Relaxed crystal structures

NaAl2Sb2O6F (R32), relaxed in r2SCAN:
{"group": "R32", "cell": {"a": 5.449, "c": 22.412}, "sites": [["Na", "3a", 0, 0, 0], ["Al", "6c", 0, 0, 0.4176], ["Sb", "6c", 0, 0, 0.2207], ["F", "3b", 0, 0, 0.5], ["O", "18f", -0.0018, 0.6094, 0.0685]]}

KAl2Sb2O6F (R32), relaxed in r2SCAN:
{"group": "R32", "cell": {"a": 5.606, "c": 23.394}, "sites": [["K", "3a", 0, 0, 0], ["Al", "6c", 0, 0, 0.4219], ["Sb", "6c", 0, 0, 0.219], ["F", "3b", 0, 0, 0.5], ["O", "18f", -0.0018, 0.5741, 0.0719]]}

NaSbBrF3 (R32), relaxed in r2SCAN:
{"group": "R32", "cell": {"a": 4.858, "c": 37.203}, "sites": [["Na", "3a", 0, 0, 0], ["Na", "3b", 0, 0, 0.5], ["Sb", "6c", 0, 0, 0.2606], ["Br", "6c", 0, 0, 0.1271], ["F", "18f", -0.0115, 0.6507, 0.0421]]}

NaSbBrF3 (R-3), relaxed in r2SCAN:
{"group": "R-3", "cell": {"a": 4.872, "c": 36.905}, "sites": [["Na", "3a", 0, 0, 0], ["Na", "3b", 0, 0, 0.5], ["Sb", "6c", 0, 0, 0.261], ["Br", "6c", 0, 0, 0.1269], ["F", "18f", -0.0114, 0.6491, 0.0415]]}

SrSb2B2O7 (R32), relaxed in r2SCAN:
{"group": "R32", "cell": {"a": 5, "c": 21.697}, "sites": [["Sr", "3a", 0, 0, 0], ["B", "6c", 0, 0, 0.4318], ["Sb", "6c", 0, 0, 0.2105], ["O", "3b", 0, 0, 0.5], ["O", "18f", 0.0318, 0.6053, 0.0735]]}

AlSbO4 (R32), relaxed in r2SCAN:
{"group": "R32", "cell": {"a": 5.421, "c": 28.665}, "sites": [["O", "3a", 0, 0, 0], ["Al", "6c", 0, 0, 0.4415], ["Sb", "6c", 0, 0, 0.0659], ["O", "3b", 0, 0, 0.5], ["O", "18f", 0.2988, 0.352, 0.083]]}

Sb(TeO3)Cl (R32), relaxed in r2SCAN:
{"group": "R32", "cell": {"a": 4.958, "c": 35.496}, "sites": [["Cl", "3a", 0, 0, 0], ["Te", "6c", 0, 0, 0.3873], ["Sb", "6c", 0, 0, 0.2189], ["Cl", "3b", 0, 0, 0.5], ["O", "18f", -0.0004, 0.6463, 0.0814]]}

Sb(TeO3)I (R32), relaxed in r2SCAN:
{"group": "R32", "cell": {"a": 5.051, "c": 39.941}, "sites": [["I", "3a", 0, 0, 0], ["Te", "6c", 0, 0, 0.3899], ["Sb", "6c", 0, 0, 0.2233], ["I", "3b", 0, 0, 0.5], ["O", "18f", 0.0013, 0.6399, 0.081]]}

NaSb2Si2O6N (R32), relaxed in r2SCAN:
{"group": "R32", "cell": {"a": 5.232, "c": 22.958}, "sites": [["Na", "3a", 0, 0, 0], ["Si", "6c", 0, 0, 0.428], ["Sb", "6c", 0, 0, 0.2183], ["N", "3b", 0, 0, 0.5], ["O", "18f", 0.0135, 0.6029, 0.0678]]}
